Relaxed structures from a DFT study of a regular O atom near the interface of amorphous Al2O3 on amorphous InGaZn4O7

They can include metastable forms and reference structures, such as a clean host or a free molecule. Learned potentials proposed many of the starting structures, and made any amorphous part.

A reaction's end (Al52Ga11HIn11O155Zn44, charge +1), relaxed in r2SCAN:
274
Lattice="11 0 0 0 11 0 0 0 25.5228" pbc="T T T"
Al 3.632 1.345 0.062
Zn 3.562 4.407 0.085
O 5.54 3.963 0.205
O 8.562 7.728 0.168
Zn 0.564 1.331 0.271
Al 10.725 4.575 0.42
Zn 2.219 7.001 0.43
Zn 5.085 8.634 0.374
Ga 6.644 0.477 0.534
Zn 10.502 7.896 0.517
O 7.002 9.706 0.575
In 7.529 5.775 0.721
O 3.212 8.854 0.801
O 5.99 7.181 1.4
Zn 8.615 2.277 1.47
O 2.982 5.613 1.457
O 3.962 1.868 1.714
O 10.426 1.552 1.869
O 6.86 1.346 2.133
O 7.757 3.94 2.119
O 0.878 7.6 2.111
In 7.746 8.43 2.125
O 10.884 4.473 2.195
In 5.697 3.183 2.316
Zn 4.464 6.515 2.404
Zn 1.375 5.703 2.64
O 8.632 6.554 2.551
Zn 2.382 8.912 2.665
Zn 10.745 10.874 2.824
O 9.552 9.34 2.942
O 1.686 10.689 2.999
Ga 3.057 0.952 3.073
Zn 0.341 2.76 3.213
O 4.872 4.876 3.344
Zn 10.517 7.703 3.587
O 3.803 7.906 3.634
O 6.957 9.573 3.646
In 8.949 4.808 3.67
O 2.175 2.434 3.821
O 4.41 10.972 3.825
Zn 6.312 0.608 3.866
O 5.477 2.503 4.409
O 1.974 5.467 4.484
Zn 5.272 8.953 4.46
Ga 8.648 10.011 4.595
O 10.207 3.353 4.741
In 3.435 3.837 4.71
O 10.286 0.154 4.795
Zn 5.744 5.758 4.852
O 0.943 8.375 4.877
O 9.977 6.292 5.021
Zn 2.625 7.303 5.104
O 7.573 5.026 5.301
Zn 0.988 10.312 5.323
O 7.675 0.432 5.351
O 6.36 7.396 5.576
Zn 4.321 0.546 5.699
In 0.391 4.82 5.769
O 8.947 8.623 5.764
Zn 9.448 1.579 5.912
Ga 8.132 6.868 5.921
O 4.667 4.667 6.117
O 2.469 0.259 6.178
In 6.465 3.245 6.195
O 5.07 9.771 6.215
In 10.752 7.936 6.638
O 1.872 3.588 6.661
O 3.293 7.736 6.85
Zn 6.662 10.806 6.918
O 5.424 1.465 7.047
Zn 1.559 1.663 7.03
O 8.217 2.464 7.141
Zn 5.391 8.169 7.264
O 0.606 6.16 7.44
O 0.786 9.536 7.415
Zn 2.878 9.614 7.392
O 10.739 1.501 7.578
O 8.79 6.916 7.728
Zn 4.706 5.12 7.999
O 6.27 4.036 8.225
Zn 2.381 6.797 8.231
O 6.779 9.6 8.418
Zn 9.729 2.878 8.529
Ga 2.004 3.847 8.524
O 5.623 6.759 8.541
Zn 4.261 1.194 8.576
Zn 0.074 10.861 8.626
Zn 7.018 2.34 8.784
O 2.596 2.133 8.898
Zn 7.316 5.625 8.864
O 3.877 10.309 8.921
Zn 10.266 5.728 8.951
O 3.139 5.133 9.142
In 8.374 8.513 9.178
O 8.815 4.478 9.326
O 0.42 4.012 9.409
O 9.549 10.154 9.678
O 2.358 7.75 9.844
O 5.714 1.392 9.931
O 8.59 2.049 10.059
Zn 5.712 10.229 10.061
O 10.432 7.171 10.237
O 1.185 10.982 10.242
O 7.54 7.07 10.424
Zn 5.537 7.288 10.395
In 2.86 9.62 10.679
Ga 8.582 0.38 10.804
In 2.159 1.71 10.975
Ga 1.077 7.282 11.042
Ga 8.441 3.686 11.089
Zn 3.476 5.122 11.212
O 4.776 8.85 11.241
O 6.618 3.914 11.318
O 7.211 10.335 11.31
Ga 5.43 2.481 11.373
Zn 0.428 4.406 11.366
Zn 10.811 10.01 11.399
O 3.731 3.202 11.549
Zn 8.989 6.953 11.733
O 3.492 0.324 11.805
O 9.624 4.947 11.819
O 4.942 6.149 11.938
O 1.708 5.788 12.031
O 1.2 8.825 12.038
O 9.779 0.426 12.188
O 0.733 2.668 12.15
Zn 6.478 5.308 12.738
O 9.402 8.647 12.65
O 8.452 2.649 12.86
Zn 4.734 7.853 12.967
Zn 7.755 9.599 13.004
O 5.644 1.617 13.105
Ga 10.183 1.994 13.12
Al 4.123 0.544 13.404
O 8.006 6.23 13.58
Zn 0.018 8.596 13.675
Zn 9.678 5.287 13.767
O 3.013 7.543 13.868
Zn 4.288 3.286 13.971
Al 2.005 6.086 13.99
Ga 7.105 2.426 14.086
Zn 1.572 2.689 14.125
O 6.339 8.335 14.083
O 2.708 4.443 14.211
O 0.227 6.675 14.209
O 3.198 1.677 14.279
O 6.163 4.073 14.294
O 4.219 9.994 14.323
O 0.203 1.252 14.408
O 10.519 3.721 14.359
O 7.208 10.651 14.584
O 1.232 9.622 14.839
Al 7.572 7.321 14.921
Al 2.857 8.927 14.934
Al 5.783 9.778 15.221
Al 0.362 0.002 15.544
O 7.792 1.905 15.741
O 9.028 7.826 15.822
O 9.704 10.427 15.936
Al 8.124 0.199 15.954
Al 5.866 4.768 16.008
O 4.342 5.713 15.986
O 1.83 6.03 15.988
Al 0.189 6.714 16.03
O 4.564 3.26 16.124
Al 10.741 3.763 16.077
Al 2.962 4.435 16.113
O 1.478 3.263 16.24
O 6.844 6.359 16.193
O 5.31 0.181 16.534
O 10.082 5.419 16.519
O 3.169 8.417 16.589
O 6.332 8.919 16.674
O 7.354 4.151 16.947
Al 9.716 8.97 16.939
O 0.887 0.529 17.061
Al 4.805 1.8 17.077
O 0.309 8.183 17.067
O 9.835 2.868 17.224
Al 8.478 5.433 17.38
Al 3.462 6.507 17.365
Al 1.59 2.002 17.509
Al 7.938 2.542 17.504
O 7.721 0.039 17.707
Al 6.363 7.49 17.745
Al 1.901 8.652 17.822
O 3.259 1.54 17.931
O 3.055 4.736 17.906
Al 6.057 10.269 17.955
O 6.136 2.342 18.188
O 4.99 6.577 18.409
O 7.77 6.673 18.469
O 2.39 7.195 18.629
O 9.454 9.438 18.641
O 1.069 2.954 18.906
O 2.177 10.025 18.852
O 9.127 4.627 19.015
O 8.762 1.933 19.09
Al 10.166 3.116 19.073
O 5.967 8.835 19.061
Al 8.921 0.165 19.22
Al 3.291 0.342 19.242
O 5.054 0.136 19.317
Al 2.479 4.178 19.438
Al 5.711 3.107 19.697
Al 8.066 5.684 19.948
O 6.429 4.73 20.011
Al 9.963 8.482 20.008
O 3.917 3.126 20.087
O 1.124 5.274 20.103
Al 5.139 5.955 20.052
O 0.684 8.386 20.174
O 10.648 0.257 20.267
Al 2.02 6.953 20.346
Al 1.144 10.135 20.432
O 9.226 6.986 20.479
O 7.737 10.84 20.544
O 3.547 5.589 20.646
Al 5.038 8.656 20.563
O 2.417 0.416 20.795
Al 6.079 0.363 20.835
O 10.514 3.052 20.932
O 3.311 8.33 20.991
O 5.882 2.087 21.133
O 5.862 7.151 21.172
Al 0.628 4.304 21.458
H 9.396 5.212 21.608
O 9.467 9.182 21.586
Al 10.73 1.442 21.664
O 5.305 9.993 21.657
Al 4.219 2.643 21.838
O 8.517 5.389 21.987
O 2.227 3.725 22.077
O 1.836 6.632 22.162
Al 9.062 7.453 22.182
Al 8.401 10.508 22.205
O 0.924 10.075 22.384
O 9.234 1.133 22.539
Al 3.29 5.33 22.527
Al 2.339 0.321 22.59
O 3.952 1.148 22.764
O 4.72 4.082 22.813
Al 2.981 8.064 22.769
O 1.055 1.63 22.937
O 6.842 0.315 23.012
O 10.763 4.794 22.974
O 7.635 7.873 23.015
Al 5.971 7.197 23.082
O 4.22 6.812 23.18
O 10.458 7.512 23.26
Al 5.072 10.569 23.384
O 7.553 3.348 23.455
Al 8.941 4.519 23.517
Al 10.648 9.326 23.451
O 3.258 9.841 23.492
Al 7.906 1.625 23.594
Al 0.834 6.361 23.689
Al 1.672 3.244 23.818
O 8.963 9.913 23.866
Al 6.022 4.193 24.017
O 2.269 5.081 24.102
O 6.643 5.821 24.121
O 5.766 8.847 24.082
O 1.945 7.864 24.25
Al 7.699 8.863 24.561
O 3.075 2.749 24.773
Al 2.133 9.575 25.035
O 5.054 0.406 25.088
O 0.303 9.531 25.143
O 0.428 3.162 25.15
O 9.088 4.681 25.249
O 8.04 1.438 25.313
O 0.327 6.148 25.441
O 2.176 0.337 25.481

A reaction's end (Al52Ga11HIn11O155Zn44, charge +1), relaxed in r2SCAN:
274
Lattice="11 0 0 0 11 0 0 0 25.5228" pbc="T T T"
Al 3.63 1.354 0.057
Zn 3.558 4.38 0.085
O 5.493 3.826 0.179
O 8.61 7.779 0.181
Zn 0.602 1.401 0.273
Al 10.661 4.601 0.342
Zn 2.23 7.018 0.443
Zn 5.1 8.645 0.386
Ga 6.647 0.507 0.516
Zn 10.515 7.907 0.644
O 7.017 9.734 0.575
In 7.569 5.818 0.683
O 3.22 8.854 0.812
Zn 8.624 2.294 1.446
O 2.986 5.611 1.443
O 6.013 7.208 1.426
O 3.952 1.864 1.715
O 10.438 1.564 1.854
O 6.877 1.358 2.127
O 7.766 3.973 2.069
O 10.86 4.48 2.125
O 0.895 7.587 2.129
In 7.752 8.45 2.134
In 5.704 3.188 2.293
Zn 4.472 6.517 2.396
O 8.677 6.58 2.536
Zn 1.367 5.669 2.617
Zn 2.394 8.915 2.686
Zn 10.751 10.892 2.818
O 9.569 9.348 2.935
O 1.689 10.686 3.006
Ga 3.057 0.954 3.075
Zn 0.342 2.783 3.185
O 4.875 4.877 3.33
In 8.948 4.819 3.647
Zn 10.514 7.705 3.611
O 3.812 7.902 3.638
O 6.966 9.591 3.651
O 2.17 2.441 3.811
O 4.414 10.977 3.829
Zn 6.317 0.624 3.864
O 5.494 2.513 4.393
O 1.968 5.462 4.465
Zn 5.284 8.953 4.462
Ga 8.657 10.024 4.596
O 10.209 3.367 4.71
In 3.438 3.837 4.696
O 10.289 0.163 4.791
Zn 5.744 5.758 4.843
O 0.946 8.374 4.885
O 9.975 6.287 5.024
Zn 2.625 7.295 5.103
O 7.574 5.027 5.282
Zn 0.986 10.311 5.324
O 7.681 0.441 5.357
O 6.364 7.395 5.57
Zn 4.32 0.534 5.705
O 8.957 8.621 5.745
In 0.391 4.818 5.763
Zn 9.449 1.582 5.914
Ga 8.136 6.867 5.916
O 4.666 4.669 6.107
O 2.468 0.254 6.179
In 6.469 3.246 6.188
O 5.082 9.768 6.215
In 10.751 7.935 6.649
O 1.87 3.587 6.655
O 3.291 7.737 6.847
Zn 6.667 10.808 6.922
O 5.424 1.467 7.042
Zn 1.561 1.661 7.032
O 8.224 2.477 7.139
Zn 5.392 8.169 7.264
O 0.608 6.157 7.437
O 0.779 9.54 7.419
Zn 2.867 9.611 7.403
O 10.738 1.501 7.577
O 8.794 6.924 7.723
Zn 4.704 5.119 7.992
O 6.27 4.038 8.217
Zn 2.383 6.795 8.23
O 6.784 9.602 8.422
Zn 9.732 2.878 8.535
Ga 2.003 3.846 8.52
O 5.623 6.758 8.538
Zn 4.266 1.195 8.577
Zn 0.071 10.865 8.634
Zn 7.022 2.347 8.785
O 2.594 2.13 8.888
Zn 7.314 5.625 8.865
Zn 10.266 5.727 8.948
O 3.878 10.309 8.921
O 3.139 5.133 9.137
In 8.377 8.514 9.188
O 8.812 4.48 9.33
O 0.418 4.012 9.404
O 9.547 10.159 9.685
O 2.357 7.753 9.841
O 5.719 1.394 9.93
O 8.589 2.05 10.064
Zn 5.714 10.229 10.065
O 10.433 7.171 10.232
O 1.187 10.983 10.246
O 7.54 7.068 10.424
Zn 5.535 7.283 10.394
In 2.863 9.62 10.684
Ga 8.578 0.381 10.815
In 2.164 1.71 10.973
Ga 1.077 7.282 11.041
Ga 8.44 3.689 11.094
Zn 3.473 5.117 11.218
O 4.778 8.845 11.242
O 6.617 3.915 11.328
O 7.21 10.332 11.32
Ga 5.428 2.482 11.374
Zn 0.424 4.41 11.363
Zn 10.811 10.013 11.407
O 3.726 3.197 11.525
Zn 8.989 6.946 11.735
O 3.501 0.326 11.804
O 9.621 4.953 11.823
O 4.944 6.143 11.936
O 1.706 5.787 12.031
O 1.2 8.823 12.039
O 0.737 2.676 12.143
O 9.78 0.43 12.193
O 9.401 8.643 12.641
Zn 6.474 5.308 12.752
O 8.462 2.659 12.866
Zn 4.736 7.844 12.969
Zn 7.746 9.576 13.012
O 5.653 1.625 13.108
Ga 10.194 2.002 13.118
Al 4.135 0.542 13.405
O 8.001 6.223 13.601
Zn 0.011 8.583 13.677
Zn 9.672 5.284 13.777
O 3.012 7.534 13.864
Zn 4.307 3.277 14.018
Al 2.003 6.08 13.999
Ga 7.113 2.435 14.089
Zn 1.587 2.701 14.125
O 6.327 8.301 14.106
O 2.73 4.446 14.219
O 0.223 6.668 14.217
O 3.209 1.674 14.284
O 6.173 4.078 14.317
O 4.225 9.986 14.31
O 0.23 1.259 14.39
O 10.535 3.73 14.363
O 7.199 10.614 14.593
O 1.233 9.618 14.826
Al 2.858 8.926 14.916
Al 7.569 7.303 14.955
Al 5.773 9.745 15.239
Al 0.374 0.008 15.524
O 7.788 1.887 15.738
O 9.031 7.841 15.815
Al 8.123 0.183 15.945
O 9.716 10.439 15.917
Al 5.884 4.759 16.042
O 4.362 5.713 16.022
O 1.83 6.021 15.988
Al 0.186 6.699 16.041
O 4.57 3.254 16.148
Al 10.745 3.771 16.084
Al 2.965 4.447 16.133
O 1.487 3.27 16.245
O 6.883 6.344 16.256
O 5.305 0.156 16.534
O 10.072 5.417 16.548
O 3.189 8.437 16.573
O 6.308 8.878 16.698
Al 9.736 8.981 16.917
O 0.912 0.519 17.039
O 7.36 4.125 16.969
Al 4.807 1.776 17.083
O 0.32 8.182 17.057
O 9.855 2.833 17.205
Al 3.498 6.502 17.411
Al 1.594 1.998 17.499
Al 7.953 2.522 17.504
Al 8.474 5.404 17.461
O 7.719 -0.001 17.692
Al 6.411 7.468 17.813
Al 1.915 8.668 17.779
O 3.256 1.527 17.936
O 3.059 4.74 17.93
Al 6.054 10.239 17.951
O 6.139 2.302 18.198
O 5.004 6.588 18.462
O 7.768 6.607 18.587
O 2.396 7.231 18.626
O 9.489 9.434 18.62
O 1.075 2.93 18.912
O 2.122 10.017 18.855
O 9.137 4.549 19.014
O 8.783 1.894 19.065
Al 10.181 3.071 19.064
O 6.022 8.835 19.1
Al 8.912 0.135 19.208
Al 3.259 0.32 19.237
O 5.017 0.096 19.297
Al 2.475 4.161 19.46
Al 5.706 3.095 19.692
O 6.435 4.678 20.035
Al 9.954 8.441 19.977
O 3.907 3.11 20.106
O 1.147 5.3 20.07
Al 8.185 5.567 20.103
Al 5.2 5.942 20.096
O 10.634 0.243 20.287
Al 2.067 6.949 20.339
O 0.674 8.386 20.307
O 9.432 6.872 20.422
Al 1.116 10.139 20.441
O 7.71 10.887 20.518
Al 5.061 8.646 20.581
O 3.577 5.601 20.66
Al 6.049 0.349 20.785
O 2.41 0.381 20.81
O 10.504 3.057 20.932
O 3.328 8.33 20.997
O 5.875 2.06 21.125
O 5.88 7.165 21.223
Al 0.54 4.391 21.422
O 9.251 9.098 21.475
Al 10.724 1.455 21.661
O 5.309 10.002 21.661
Al 4.257 2.62 21.838
O 8.302 5.559 21.992
O 2.152 3.787 22.059
Al 8.897 7.332 22.059
O 1.836 6.651 22.162
H 0.118 7.725 22.183
Al 8.374 10.507 22.167
O 0.867 10.105 22.432
O 9.229 1.123 22.525
Al 3.296 5.315 22.513
Al 2.333 0.327 22.602
O 3.947 1.149 22.775
O 4.703 4.064 22.82
Al 3.007 8.065 22.776
O 1.056 1.634 22.925
O 10.747 4.902 22.948
O 6.854 0.305 23.043
O 10.575 7.61 23.005
Al 5.971 7.186 23.131
O 7.657 7.839 23.132
O 4.211 6.803 23.187
Al 8.906 4.615 23.329
O 7.541 3.37 23.398
Al 5.085 10.576 23.387
O 3.243 9.843 23.49
Al 7.908 1.654 23.57
Al 10.652 9.447 23.565
Al 0.907 6.293 23.716
Al 1.649 3.246 23.774
O 8.977 9.924 23.845
Al 6.02 4.177 24.026
O 2.281 5.08 24.109
O 5.749 8.864 24.089
O 6.508 5.837 24.253
O 1.941 7.864 24.252
Al 7.708 8.893 24.581
O 3.013 2.736 24.775
Al 2.15 9.576 25.05
O 5.047 0.407 25.092
O 0.385 3.19 25.091
O 9.057 4.75 25.111
O 0.314 9.512 25.21
O 8.043 1.465 25.294
O 0.287 6.192 25.405
O 2.171 0.337 25.482

A reaction's end (Al52Ga11HIn11O155Zn44, charge +1), relaxed in r2SCAN:
274
Lattice="11 0 0 0 11 0 0 0 25.5228" pbc="T T T"
Al 3.616 1.344 0.053
Zn 3.581 4.38 0.066
O 5.541 3.89 0.18
O 8.566 7.734 0.175
Zn 0.568 1.322 0.288
Al 10.723 4.568 0.428
Zn 2.24 6.983 0.419
Zn 5.081 8.629 0.403
Ga 6.63 0.485 0.528
Zn 10.512 7.88 0.505
O 6.998 9.715 0.591
In 7.555 5.793 0.697
O 3.199 8.839 0.798
Zn 8.608 2.287 1.444
O 2.995 5.591 1.446
O 6.005 7.188 1.432
O 3.946 1.87 1.706
O 10.41 1.55 1.873
O 6.861 1.354 2.127
O 7.757 3.961 2.096
O 0.878 7.591 2.106
In 7.747 8.434 2.138
O 10.875 4.474 2.205
In 5.695 3.185 2.299
Zn 4.463 6.509 2.402
Zn 1.384 5.696 2.627
O 8.677 6.572 2.557
Zn 2.365 8.904 2.66
Zn 10.732 10.878 2.833
O 9.545 9.345 2.959
O 1.676 10.686 3.004
Ga 3.049 0.95 3.065
Zn 0.334 2.758 3.214
O 4.872 4.87 3.34
Zn 10.5 7.684 3.563
O 3.796 7.903 3.628
In 8.949 4.808 3.662
O 6.952 9.575 3.659
O 2.168 2.429 3.822
O 4.407 10.971 3.814
Zn 6.314 0.609 3.858
O 5.475 2.5 4.401
O 1.969 5.462 4.478
Zn 5.258 8.958 4.452
Ga 8.647 10.01 4.609
O 10.2 3.353 4.742
In 3.434 3.833 4.699
O 10.284 0.154 4.807
Zn 5.74 5.757 4.847
O 0.937 8.37 4.859
O 9.967 6.295 5.037
Zn 2.619 7.298 5.096
O 7.568 5.02 5.29
Zn 0.994 10.308 5.307
O 7.671 0.437 5.353
O 6.358 7.393 5.574
Zn 4.318 0.556 5.684
In 0.387 4.819 5.768
O 8.935 8.63 5.793
Zn 9.443 1.581 5.914
Ga 8.131 6.862 5.92
O 4.663 4.664 6.111
O 2.467 0.263 6.169
In 6.462 3.245 6.188
O 5.05 9.771 6.212
In 10.757 7.934 6.62
O 1.865 3.588 6.66
O 3.288 7.728 6.843
Zn 6.648 10.807 6.909
O 5.416 1.468 7.041
Zn 1.551 1.663 7.02
O 8.213 2.467 7.143
Zn 5.384 8.163 7.253
O 0.6 6.16 7.442
O 0.795 9.528 7.407
Zn 2.89 9.616 7.374
O 10.734 1.5 7.581
O 8.771 6.896 7.732
Zn 4.702 5.124 7.99
O 6.266 4.04 8.22
Zn 2.374 6.799 8.23
O 6.763 9.605 8.411
Zn 9.726 2.879 8.529
Ga 2.002 3.846 8.522
O 5.618 6.762 8.539
Zn 4.255 1.196 8.569
Zn 0.075 10.851 8.613
Zn 7.012 2.345 8.782
O 2.587 2.129 8.891
Zn 7.318 5.626 8.851
O 3.871 10.312 8.918
Zn 10.267 5.726 8.952
O 3.138 5.132 9.138
In 8.357 8.509 9.148
O 8.813 4.477 9.33
O 0.422 4.007 9.416
O 9.54 10.142 9.658
O 5.706 1.398 9.927
O 2.368 7.739 9.851
O 8.589 2.051 10.06
Zn 5.704 10.233 10.055
O 10.445 7.157 10.248
O 1.171 10.973 10.238
O 7.541 7.077 10.416
Zn 5.537 7.287 10.394
In 2.855 9.619 10.673
Ga 8.582 0.374 10.781
In 2.143 1.706 10.962
Ga 8.439 3.685 11.089
Ga 1.089 7.272 11.051
Zn 3.483 5.122 11.205
O 4.773 8.853 11.234
O 6.617 3.903 11.333
O 7.2 10.359 11.306
Ga 5.417 2.481 11.37
Zn 0.431 4.403 11.37
Zn 10.794 9.973 11.378
O 3.716 3.199 11.535
Zn 8.989 6.957 11.722
O 3.477 0.327 11.801
O 9.625 4.935 11.821
O 4.947 6.15 11.945
O 1.718 5.779 12.039
O 1.208 8.821 12.041
O 9.777 0.407 12.17
O 0.718 2.657 12.157
O 9.414 8.658 12.63
Zn 6.473 5.294 12.75
O 8.457 2.644 12.886
Zn 4.749 7.866 12.962
Zn 7.773 9.627 12.991
O 5.619 1.635 13.117
Ga 10.174 1.962 13.106
Al 4.096 0.555 13.401
O 8.008 6.232 13.558
Zn 0.019 8.601 13.676
Zn 9.676 5.288 13.76
O 3.029 7.546 13.871
Zn 4.293 3.275 13.999
Al 2.019 6.084 13.992
O 6.379 8.397 14.037
Ga 7.104 2.405 14.1
Zn 1.55 2.697 14.115
O 2.706 4.431 14.215
O 0.239 6.68 14.203
O 3.17 1.677 14.287
O 6.183 4.066 14.322
O 4.221 10.01 14.32
O 0.163 1.266 14.439
O 10.543 3.761 14.393
O 7.225 10.728 14.568
O 1.237 9.634 14.848
Al 7.579 7.335 14.887
Al 2.865 8.932 14.934
Al 5.804 9.825 15.182
Al 0.352 0.004 15.562
O 7.794 1.935 15.789
O 9.06 7.836 15.751
Al 8.12 0.216 15.982
Al 5.869 4.806 16.012
O 4.305 5.688 15.985
O 1.831 6.029 15.99
Al 0.204 6.742 16.017
O 9.694 10.434 15.974
O 4.572 3.257 16.134
Al 10.781 3.795 16.101
Al 2.956 4.419 16.114
O 6.69 6.441 16.092
O 1.49 3.246 16.259
O 5.325 0.206 16.534
O 10.164 5.448 16.612
O 3.185 8.419 16.589
O 6.347 8.969 16.631
Al 9.7 8.948 16.939
O 7.379 4.248 17.026
O 0.864 0.547 17.08
Al 4.815 1.808 17.091
O 0.315 8.198 17.068
O 9.802 2.996 17.273
Al 3.459 6.464 17.378
Al 1.62 1.992 17.526
Al 7.922 2.573 17.52
Al 8.666 5.31 17.563
Al 6.299 7.486 17.603
O 7.715 0.024 17.731
Al 1.914 8.642 17.815
O 3.277 1.519 17.947
O 3.039 4.713 17.913
Al 6.05 10.265 17.952
O 6.15 2.369 18.198
O 7.905 6.837 18.199
O 5.052 6.481 18.386
O 2.416 7.19 18.633
O 9.43 9.387 18.661
O 1.083 2.926 18.927
O 2.178 10.008 18.856
H 8.249 7.209 19.04
O 5.915 8.786 19.004
O 8.776 1.915 19.084
Al 10.209 3.058 19.112
Al 8.91 0.135 19.228
O 9.17 4.624 19.176
O 5.071 0.122 19.335
Al 3.302 0.319 19.258
Al 2.508 4.176 19.468
Al 5.724 3.085 19.729
O 3.944 3.118 20.089
O 6.502 4.702 20.092
O 1.13 5.259 20.103
Al 5.194 5.946 20.064
Al 9.948 8.487 20.072
O 0.665 8.343 20.18
O 10.636 0.216 20.263
Al 2.029 6.938 20.347
Al 8.195 5.356 20.433
O 8.973 7.047 20.397
Al 1.151 10.104 20.437
Al 5.024 8.646 20.549
O 3.579 5.578 20.627
O 7.738 10.791 20.556
O 2.409 0.404 20.794
Al 6.089 0.345 20.884
O 10.523 3.007 20.95
O 3.29 8.332 20.977
O 5.895 2.075 21.155
O 5.854 7.161 21.178
Al 0.63 4.282 21.456
Al 10.732 1.392 21.68
O 9.487 9.135 21.653
O 5.291 9.966 21.662
Al 4.198 2.649 21.86
O 2.264 3.704 22.055
O 8.539 5.502 22.151
O 1.846 6.61 22.151
Al 8.999 7.316 22.221
Al 8.39 10.463 22.233
O 0.915 10.061 22.368
O 9.22 1.104 22.528
Al 3.312 5.328 22.525
Al 2.331 0.315 22.593
O 3.952 1.133 22.754
O 4.75 4.09 22.806
Al 2.97 8.063 22.759
O 1.049 1.621 22.939
O 6.825 0.308 22.991
O 10.88 4.687 23.031
O 7.607 7.924 23.026
Al 5.954 7.223 23.109
O 4.211 6.827 23.159
O 10.453 7.447 23.241
O 7.595 3.366 23.419
Al 10.62 9.276 23.414
Al 5.053 10.553 23.394
Al 9.06 4.491 23.465
O 3.239 9.837 23.488
Al 7.893 1.632 23.57
Al 0.856 6.335 23.691
Al 1.637 3.265 23.813
O 8.96 9.917 23.895
Al 6.06 4.208 24.013
O 2.303 5.077 24.097
O 5.736 8.862 24.109
O 6.547 5.872 24.207
O 1.943 7.847 24.239
Al 7.692 8.875 24.583
O 3.052 2.733 24.745
Al 2.116 9.559 25.029
O 5.04 0.404 25.087
O 0.293 9.499 25.11
O 0.439 3.149 25.189
O 9.107 4.684 25.216
O 8.013 1.448 25.292
O 0.349 6.132 25.446
O 2.167 0.318 25.489
